Relaxed structures from a DFT study of HCN adsorbed on Si-terminated NbSi2(10-12)

They can include metastable forms and reference structures, such as a clean host or a free molecule. Learned potentials proposed many of the starting structures, and made any amorphous part.

A slab (CHNNb27Si60), relaxed in rev-vdW-DF2 with the first 45 atoms held:
90
Lattice="14.3393 0 0 -4.658 10.7008 0 0 0 22.5" pbc="T T F"
Si 10.837 1.617 6
Si 6.56 2.243 6.037
Si -0.275 5.184 6
Si 9.787 5.81 6.037
Si 2.952 8.751 6
Si -1.325 9.377 6.037
Si 13.782 0.504 6.487
Si 2.67 4.071 6.487
Si 5.897 7.638 6.487
Nb 8.364 0.541 6.881
Si 4.105 1.081 6.863
Nb 11.592 4.108 6.881
Si 7.332 4.648 6.863
Nb 0.479 7.674 6.881
Si 10.559 8.215 6.863
Nb 0.284 2.986 7.313
Nb 3.511 6.553 7.313
Nb 6.738 10.12 7.313
Nb 1.702 0.082 7.744
Nb 4.929 3.648 7.744
Nb 8.156 7.215 7.744
Si 9.119 3.031 7.763
Si -1.993 6.598 7.763
Si 1.234 10.165 7.763
Si 12.238 1.901 8.138
Si 1.126 5.468 8.138
Si 4.353 9.035 8.138
Si 6.803 2.023 8.588
Si 2.526 2.649 8.626
Si 10.03 5.59 8.588
Si 5.753 6.216 8.626
Si -1.082 9.157 8.588
Si 8.981 9.783 8.626
Si 9.748 0.911 9.076
Si -1.364 4.478 9.076
Si 1.863 8.045 9.076
Nb 4.331 0.947 9.47
Si 0.071 1.487 9.451
Nb 7.558 4.514 9.47
Si 3.298 5.054 9.451
Nb 10.785 8.081 9.47
Si 6.525 8.621 9.451
Nb 10.589 3.393 9.901
Nb -0.523 6.96 9.901
Nb 2.704 10.526 9.901
Nb 12.006 0.493 10.307
Si 5.101 3.429 10.317
Nb 0.896 4.061 10.307
Si 8.314 6.99 10.319
Nb 4.126 7.615 10.298
Si -2.808 10.554 10.319
Si 8.229 2.301 10.711
Si 11.447 5.872 10.709
Si 0.332 9.431 10.716
Si 12.834 3.072 11.18
Si 1.721 6.628 11.177
Si 9.177 9.564 11.244
Si 4.959 10.198 11.175
Si 2.723 2.434 11.264
Si 5.956 5.997 11.251
Si 5.709 1.299 11.723
Si 8.943 4.894 11.707
Si -2.178 8.473 11.712
Nb 0.302 1.387 12.033
Nb 3.531 4.955 12.031
Nb 6.77 8.512 12.039
Si 10.476 1.895 12.222
Si -0.654 5.459 12.207
Si 2.605 9.005 12.192
Nb 3.35 0.22 12.449
Nb 6.605 3.769 12.398
Nb 9.819 7.341 12.397
Si 12.288 0.225 12.946
Nb 7.988 0.892 12.854
Si 1.138 3.803 12.945
Nb 11.194 4.456 12.868
Si 4.398 7.354 12.94
Nb 0.079 8.016 12.861
Si 4.282 2.761 13.223
Si 7.429 6.206 13.203
Si -3.727 9.768 13.219
Si 12.791 2.593 13.578
Si 8.925 3.281 13.594
Si 1.714 6.182 13.583
Si -2.183 6.853 13.601
Si 4.94 9.742 13.574
Si 1.087 10.389 13.659
N 3.683 1.524 14.296
C 4.274 0.371 14.652
H -0.807 10.501 15.489

A slab (CHNNb27Si60), relaxed in rev-vdW-DF2 with the first 45 atoms held:
90
Lattice="14.3393 0 0 -4.658 10.7008 0 0 0 22.5" pbc="T T F"
Si 10.837 1.617 6
Si 6.56 2.243 6.037
Si -0.275 5.184 6
Si 9.787 5.81 6.037
Si 2.952 8.751 6
Si -1.325 9.377 6.037
Si 13.782 0.504 6.487
Si 2.67 4.071 6.487
Si 5.897 7.638 6.487
Nb 8.364 0.541 6.881
Si 4.105 1.081 6.863
Nb 11.592 4.108 6.881
Si 7.332 4.648 6.863
Nb 0.479 7.674 6.881
Si 10.559 8.215 6.863
Nb 0.284 2.986 7.313
Nb 3.511 6.553 7.313
Nb 6.738 10.12 7.313
Nb 1.702 0.082 7.744
Nb 4.929 3.648 7.744
Nb 8.156 7.215 7.744
Si 9.119 3.031 7.763
Si -1.993 6.598 7.763
Si 1.234 10.165 7.763
Si 12.238 1.901 8.138
Si 1.126 5.468 8.138
Si 4.353 9.035 8.138
Si 6.803 2.023 8.588
Si 2.526 2.649 8.626
Si 10.03 5.59 8.588
Si 5.753 6.216 8.626
Si -1.082 9.157 8.588
Si 8.981 9.783 8.626
Si 9.748 0.911 9.076
Si -1.364 4.478 9.076
Si 1.863 8.045 9.076
Nb 4.331 0.947 9.47
Si 0.071 1.487 9.451
Nb 7.558 4.514 9.47
Si 3.298 5.054 9.451
Nb 10.785 8.081 9.47
Si 6.525 8.621 9.451
Nb 10.589 3.393 9.901
Nb -0.523 6.96 9.901
Nb 2.704 10.526 9.901
Nb 12.003 0.494 10.315
Si 5.087 3.44 10.328
Nb 0.894 4.067 10.315
Si 8.308 6.99 10.32
Nb 4.124 7.621 10.312
Si -2.799 10.557 10.316
Si 8.226 2.303 10.705
Si 11.44 5.869 10.707
Si 0.334 9.432 10.705
Si 12.831 3.066 11.182
Si 1.712 6.624 11.18
Si 4.951 10.195 11.176
Si 2.735 2.442 11.297
Si 5.959 5.986 11.256
Si 9.164 9.553 11.256
Si 5.735 1.293 11.661
Si 8.934 4.898 11.712
Si -2.185 8.455 11.723
Nb 0.31 1.369 12.035
Nb 3.52 4.962 12.012
Nb 6.746 8.497 12.059
Si 10.449 1.898 12.204
Si -0.671 5.502 12.229
Si 2.565 9.087 12.195
Nb 3.337 0.192 12.401
Nb 6.601 3.75 12.405
Nb 9.8 7.333 12.411
Nb 7.955 0.906 12.867
Si 0.91 3.762 12.948
Nb 11.193 4.45 12.859
Nb 0.088 8.036 12.851
Si 12.265 0.221 12.953
Si 4.316 7.439 12.955
Si 7.412 6.178 13.229
Si -3.693 9.761 13.205
Si 4.231 2.651 13.302
Si 12.777 2.564 13.593
Si 8.922 3.308 13.604
Si -2.2 6.873 13.623
Si 4.956 9.806 13.586
Si 1.004 10.456 13.617
Si 2.006 6.526 13.676
N 2.22 4.649 13.857
C 3.451 4.08 14.214
H 4.015 4.614 14.99

A slab (CHNNb27Si60), relaxed in rev-vdW-DF2 with the first 45 atoms held:
90
Lattice="14.3393 0 0 -4.658 10.7008 0 0 0 22.5" pbc="T T F"
Si 10.837 1.617 6
Si 6.56 2.243 6.037
Si -0.275 5.184 6
Si 9.787 5.81 6.037
Si 2.952 8.751 6
Si -1.325 9.377 6.037
Si 13.782 0.504 6.487
Si 2.67 4.071 6.487
Si 5.897 7.638 6.487
Nb 8.364 0.541 6.881
Si 4.105 1.081 6.863
Nb 11.592 4.108 6.881
Si 7.332 4.648 6.863
Nb 0.479 7.674 6.881
Si 10.559 8.215 6.863
Nb 0.284 2.986 7.313
Nb 3.511 6.553 7.313
Nb 6.738 10.12 7.313
Nb 1.702 0.082 7.744
Nb 4.929 3.648 7.744
Nb 8.156 7.215 7.744
Si 9.119 3.031 7.763
Si -1.993 6.598 7.763
Si 1.234 10.165 7.763
Si 12.238 1.901 8.138
Si 1.126 5.468 8.138
Si 4.353 9.035 8.138
Si 6.803 2.023 8.588
Si 2.526 2.649 8.626
Si 10.03 5.59 8.588
Si 5.753 6.216 8.626
Si -1.082 9.157 8.588
Si 8.981 9.783 8.626
Si 9.748 0.911 9.076
Si -1.364 4.478 9.076
Si 1.863 8.045 9.076
Nb 4.331 0.947 9.47
Si 0.071 1.487 9.451
Nb 7.558 4.514 9.47
Si 3.298 5.054 9.451
Nb 10.785 8.081 9.47
Si 6.525 8.621 9.451
Nb 10.589 3.393 9.901
Nb -0.523 6.96 9.901
Nb 2.704 10.526 9.901
Nb 12.006 0.483 10.313
Si 5.068 3.418 10.314
Nb 0.888 4.059 10.307
Si 8.331 7.005 10.33
Nb 4.118 7.627 10.344
Si -2.792 10.567 10.323
Si 8.231 2.298 10.704
Si 11.469 5.853 10.703
Si 0.344 9.434 10.713
Si 5.982 5.978 11.139
Si 12.818 3.066 11.181
Si 1.723 6.621 11.172
Si 9.237 9.592 11.153
Si 4.948 10.192 11.178
Si 2.712 2.43 11.262
Si 5.702 1.311 11.707
Si 8.945 4.873 11.679
Si -2.147 8.437 11.686
Nb 3.525 4.936 12.04
Nb 0.282 1.378 12.051
Nb 6.827 8.508 12.094
Si 10.429 1.93 12.23
Si -0.654 5.465 12.228
Si 2.562 9.062 12.204
Nb 3.367 0.203 12.413
Nb 6.571 3.751 12.385
Nb 9.749 7.409 12.471
Si 12.187 0.308 12.925
Nb 7.965 0.89 12.852
Si 1.156 3.834 12.939
Nb 11.175 4.472 12.878
Nb 0.079 8.02 12.873
Si 4.439 7.358 13.028
Si -3.623 9.804 13.12
Si 4.196 2.617 13.209
Si 6.5 6.045 13.525
Si 12.86 2.687 13.594
Si 8.892 3.325 13.618
Si 1.815 6.273 13.577
Si -2.2 6.876 13.602
N 7.883 7.172 13.597
Si 4.917 9.772 13.6
Si 1.034 10.429 13.616
C 8.332 8.414 13.874
H 8.253 8.875 14.864

A slab (CHNNb27Si60), relaxed in rev-vdW-DF2 with the first 45 atoms held:
90
Lattice="14.3393 0 0 -4.658 10.7008 0 0 0 22.5" pbc="T T F"
Si 10.837 1.617 6
Si 6.56 2.243 6.037
Si -0.275 5.184 6
Si 9.787 5.81 6.037
Si 2.952 8.751 6
Si -1.325 9.377 6.037
Si 13.782 0.504 6.487
Si 2.67 4.071 6.487
Si 5.897 7.638 6.487
Nb 8.364 0.541 6.881
Si 4.105 1.081 6.863
Nb 11.592 4.108 6.881
Si 7.332 4.648 6.863
Nb 0.479 7.674 6.881
Si 10.559 8.215 6.863
Nb 0.284 2.986 7.313
Nb 3.511 6.553 7.313
Nb 6.738 10.12 7.313
Nb 1.702 0.082 7.744
Nb 4.929 3.648 7.744
Nb 8.156 7.215 7.744
Si 9.119 3.031 7.763
Si -1.993 6.598 7.763
Si 1.234 10.165 7.763
Si 12.238 1.901 8.138
Si 1.126 5.468 8.138
Si 4.353 9.035 8.138
Si 6.803 2.023 8.588
Si 2.526 2.649 8.626
Si 10.03 5.59 8.588
Si 5.753 6.216 8.626
Si -1.082 9.157 8.588
Si 8.981 9.783 8.626
Si 9.748 0.911 9.076
Si -1.364 4.478 9.076
Si 1.863 8.045 9.076
Nb 4.331 0.947 9.47
Si 0.071 1.487 9.451
Nb 7.558 4.514 9.47
Si 3.298 5.054 9.451
Nb 10.785 8.081 9.47
Si 6.525 8.621 9.451
Nb 10.589 3.393 9.901
Nb -0.523 6.96 9.901
Nb 2.704 10.526 9.901
Nb 12.014 0.491 10.31
Si 5.097 3.43 10.337
Nb 0.895 4.051 10.303
Si 8.313 6.998 10.337
Nb 4.124 7.627 10.31
Si -2.817 10.55 10.3
Si 8.209 2.309 10.72
Si 11.44 5.867 10.71
Si 0.369 9.412 10.672
Si 2.778 2.444 11.165
Si 12.843 3.042 11.161
Si 1.726 6.625 11.172
Si 4.954 10.209 11.185
Si 5.96 5.994 11.251
Si 9.207 9.588 11.289
Si 8.918 4.905 11.716
Si -2.189 8.43 11.69
Si 5.669 1.347 11.768
Nb 3.515 4.945 12.043
Nb 6.768 8.521 12.05
Nb 0.372 1.388 12.074
Si 10.466 1.897 12.21
Si -0.656 5.468 12.201
Si 2.595 9.025 12.192
Nb 3.364 0.159 12.341
Nb 6.569 3.775 12.446
Nb 9.804 7.336 12.463
Nb 0.078 8.025 12.843
Si 12.284 0.248 12.942
Nb 7.952 0.891 12.872
Si 1.14 3.868 12.92
Nb 11.197 4.45 12.857
Si 4.397 7.345 12.948
Si 7.374 6.189 13.245
Si 3.828 2.646 13.358
Si -3.656 9.723 13.364
Si 12.894 2.672 13.575
Si 8.928 3.292 13.598
Si 1.731 6.23 13.586
Si -2.17 6.838 13.611
Si 4.903 9.725 13.577
Si 1.058 10.36 13.583
N 1.697 0.674 13.703
C 2.826 1.278 14.273
H 3.186 0.861 15.221

A slab (CHNNb27Si60), relaxed in rev-vdW-DF2 with the first 45 atoms held:
90
Lattice="14.3393 0 0 -4.658 10.7008 0 0 0 22.5" pbc="T T F"
Si 10.837 1.617 6
Si 6.56 2.243 6.037
Si -0.275 5.184 6
Si 9.787 5.81 6.037
Si 2.952 8.751 6
Si -1.325 9.377 6.037
Si 13.782 0.504 6.487
Si 2.67 4.071 6.487
Si 5.897 7.638 6.487
Nb 8.364 0.541 6.881
Si 4.105 1.081 6.863
Nb 11.592 4.108 6.881
Si 7.332 4.648 6.863
Nb 0.479 7.674 6.881
Si 10.559 8.215 6.863
Nb 0.284 2.986 7.313
Nb 3.511 6.553 7.313
Nb 6.738 10.12 7.313
Nb 1.702 0.082 7.744
Nb 4.929 3.648 7.744
Nb 8.156 7.215 7.744
Si 9.119 3.031 7.763
Si -1.993 6.598 7.763
Si 1.234 10.165 7.763
Si 12.238 1.901 8.138
Si 1.126 5.468 8.138
Si 4.353 9.035 8.138
Si 6.803 2.023 8.588
Si 2.526 2.649 8.626
Si 10.03 5.59 8.588
Si 5.753 6.216 8.626
Si -1.082 9.157 8.588
Si 8.981 9.783 8.626
Si 9.748 0.911 9.076
Si -1.364 4.478 9.076
Si 1.863 8.045 9.076
Nb 4.331 0.947 9.47
Si 0.071 1.487 9.451
Nb 7.558 4.514 9.47
Si 3.298 5.054 9.451
Nb 10.785 8.081 9.47
Si 6.525 8.621 9.451
Nb 10.589 3.393 9.901
Nb -0.523 6.96 9.901
Nb 2.704 10.526 9.901
Nb 12.012 0.471 10.313
Si 5.072 3.428 10.312
Nb 0.887 4.055 10.3
Nb 4.115 7.624 10.332
Si -2.769 10.571 10.316
Si 8.305 6.99 10.354
Si 8.231 2.289 10.697
Si 11.469 5.848 10.684
Si 0.331 9.433 10.713
Si 6.042 6.015 11.138
Si 9.312 9.632 11.15
Si 12.813 3.039 11.153
Si 1.724 6.619 11.172
Si 4.965 10.16 11.18
Si 2.725 2.435 11.258
Si 5.697 1.316 11.712
Si 8.923 4.891 11.682
Si -2.198 8.454 11.745
Nb 0.292 1.401 12.046
Nb 3.568 4.954 12.072
Si 10.401 1.937 12.203
Si -0.633 5.47 12.208
Nb 6.913 8.488 12.215
Si 2.53 9.075 12.185
Nb 3.351 0.194 12.428
Nb 6.556 3.722 12.39
Nb 9.809 7.375 12.404
Nb 7.97 0.879 12.846
Si 12.186 0.429 12.923
Si 1.188 3.867 12.928
Nb 11.18 4.478 12.858
Nb 0.073 8.022 12.875
Si 4.338 7.457 13.017
Si 4.166 2.589 13.237
Si -3.695 9.884 13.261
Si 6.104 5.923 13.537
Si 13.021 2.868 13.582
Si 8.904 3.32 13.614
Si 1.809 6.295 13.591
Si -2.178 6.816 13.606
N 8.321 8.419 13.648
Si 4.969 9.808 13.633
Si 1.028 10.435 13.616
C 9.482 8.732 14.255
H 9.654 8.449 15.302
